Relaxed structures: Im-3m V(110) on P4/mbm YB4(100)

9 cells of V(110) on 2 of YB4(100), with [1-12] along [010]; the film is strained by +3.7% and −2.8% in the plane and −0.7% along its normal. The learned potential PET-MAD placed the film on the substrate, for up to three pairs of terminations. DFT then relaxed up to 6 Å on each side of the interface, with the rest of the substrate held and the rest of the film rigid, and the same atoms of each slab alone.

The interface (B64V54Y16), relaxed in r2SCAN+rVV10:
134
Lattice="0 7.0959 0 -8.0267 0 0 0 0 38.4" pbc="T T F"
B -6.024 3.116 6.638
B -2.01 3.116 6.638
Y -4.018 1.333 6.66
Y -0.005 1.333 6.66
B -6.019 6.424 7.434
B -2.006 6.424 7.434
B -6.022 4.752 7.469
B -2.008 4.752 7.469
B -7.213 3.529 7.817
B -4.832 3.53 7.818
B -3.2 3.529 7.817
B -0.819 3.53 7.818
B -6.023 2.279 8.21
B -2.01 2.279 8.21
B -6.025 0.596 8.495
B -2.011 0.596 8.495
B -6.022 3.784 9.106
B -2.009 3.784 9.106
Y -4.015 5.738 9.117
Y -0.002 5.738 9.117
Y -4.014 2.272 10.114
Y -0.001 2.272 10.114
B -6.02 0.262 10.189
B -2.006 0.262 10.189
B -6.02 4.177 10.782
B -2.007 4.177 10.782
B -6.021 5.851 11.152
B -2.007 5.851 11.152
B -7.216 0.001 11.413
B -4.824 0 11.414
B -3.202 0.001 11.413
B -0.81 0 11.414
B -6.02 1.249 11.687
B -2.007 1.249 11.687
B -6.02 2.929 12.032
B -2.007 2.929 12.032
Y -4.013 4.841 12.707
Y 0 4.841 12.707
B -6.02 6.823 12.662
B -2.007 6.823 12.662
Y -4.013 1.293 13.668
Y 0 1.293 13.668
B -6.02 3.275 13.713
B -2.007 3.275 13.713
B -6.02 6.477 14.343
B -2.007 6.477 14.343
B -6.022 4.792 14.697
B -2.002 4.791 14.702
B -7.211 3.545 14.963
B -4.827 3.543 14.951
B -3.196 3.543 14.957
B -0.812 3.545 14.966
B -6.023 2.299 15.224
B -2 2.297 15.22
B -6.039 0.623 15.58
B -1.977 0.621 15.559
B -6.012 3.798 16.209
B -2.006 3.787 16.218
Y -4.019 5.824 16.232
Y -8.018 5.822 16.254
B -1.963 0.279 17.244
Y -4.022 2.208 17.188
B -6.056 0.274 17.276
Y -8.002 2.202 17.269
B -5.994 4.136 17.891
B -2.022 4.118 17.903
B -6.028 5.86 18.198
B -1.987 5.855 18.19
B -3.207 0 18.396
B -4.808 7.08 18.443
B -7.196 0.023 18.647
B -0.813 0.028 18.581
B -2.057 1.245 18.846
B -5.939 1.26 18.837
B -5.915 2.908 19.217
B -2.112 2.879 19.276
Y -0.013 4.739 19.431
Y -3.982 4.822 19.485
B -2.097 6.788 19.75
B -5.916 6.773 19.845
V -4.017 1.178 20.245
V -6.719 1.516 21.021
V -1.241 1.32 21.118
V -5.802 3.638 21.494
V -2.973 3.39 21.699
V -2.157 5.98 21.731
V -7.514 6.209 21.723
V -0.444 3.619 21.762
V -4.961 6.292 21.823
V -4.902 2.43 23.347
V -3.131 0.24 23.435
V -0.478 0.201 23.483
V -7.534 2.511 23.477
V -5.862 0.165 23.599
V -2.154 2.509 23.554
V -4 4.841 23.618
V -6.665 4.867 23.632
V -1.325 4.894 23.686
V -4.023 1.343 25.494
V -1.337 1.344 25.557
V -6.703 1.375 25.552
V -5.779 3.709 25.642
V -3.159 3.723 25.663
V -0.435 3.719 25.672
V -7.586 6.106 25.695
V -4.88 6.07 25.679
V -2.264 6.101 25.672
V -5.804 0.18 27.696
V -3.128 0.18 27.696
V -0.453 0.18 27.696
V -7.588 2.545 27.696
V -4.912 2.545 27.696
V -2.237 2.545 27.696
V -6.696 4.91 27.696
V -4.02 4.91 27.696
V -1.345 4.91 27.696
V -6.694 1.361 29.816
V -4.019 1.361 29.816
V -1.343 1.361 29.816
V -5.803 3.727 29.816
V -3.127 3.727 29.816
V -0.452 3.727 29.816
V -7.586 6.092 29.816
V -4.911 6.092 29.816
V -2.235 6.092 29.816
V -5.8 0.178 31.772
V -3.124 0.178 31.772
V -0.449 0.178 31.772
V -7.584 2.543 31.772
V -4.908 2.543 31.772
V -2.232 2.543 31.772
V -6.692 4.909 31.772
V -4.016 4.909 31.772
V -1.341 4.909 31.772

The strained slab of Im-3m V(110) alone (V54), relaxed in r2SCAN+rVV10:
54
Lattice="0 7.0959 0 -8.0267 0 0 0 0 24" pbc="T T F"
V -6.64 1.37 6.915
V -3.964 1.37 6.915
V -1.289 1.37 6.915
V -5.748 3.735 6.915
V -3.072 3.735 6.915
V -0.397 3.735 6.915
V -7.532 6.1 6.915
V -4.856 6.1 6.915
V -2.181 6.1 6.915
V -5.748 0.187 8.894
V -3.073 0.187 8.894
V -0.397 0.187 8.894
V -7.532 2.553 8.894
V -4.856 2.553 8.894
V -2.181 2.553 8.894
V -6.64 4.918 8.894
V -3.964 4.918 8.894
V -1.289 4.918 8.894
V -6.64 1.371 10.961
V -3.965 1.371 10.961
V -1.289 1.371 10.961
V -5.748 3.736 10.961
V -3.073 3.736 10.961
V -0.397 3.736 10.961
V -7.532 6.101 10.961
V -4.857 6.101 10.961
V -2.181 6.101 10.961
V -5.748 0.188 13.035
V -3.073 0.188 13.035
V -0.397 0.188 13.035
V -7.532 2.553 13.035
V -4.856 2.553 13.035
V -2.181 2.553 13.035
V -6.64 4.919 13.035
V -3.964 4.919 13.035
V -1.289 4.919 13.035
V -6.639 1.369 15.155
V -3.963 1.369 15.155
V -1.288 1.369 15.155
V -5.747 3.735 15.155
V -3.071 3.735 15.155
V -0.396 3.735 15.155
V -7.53 6.1 15.155
V -4.855 6.1 15.155
V -2.179 6.1 15.155
V -5.744 0.186 17.111
V -3.068 0.186 17.111
V -0.393 0.186 17.111
V -7.528 2.551 17.111
V -4.852 2.551 17.111
V -2.177 2.551 17.111
V -6.636 4.917 17.111
V -3.96 4.917 17.111
V -1.285 4.917 17.111
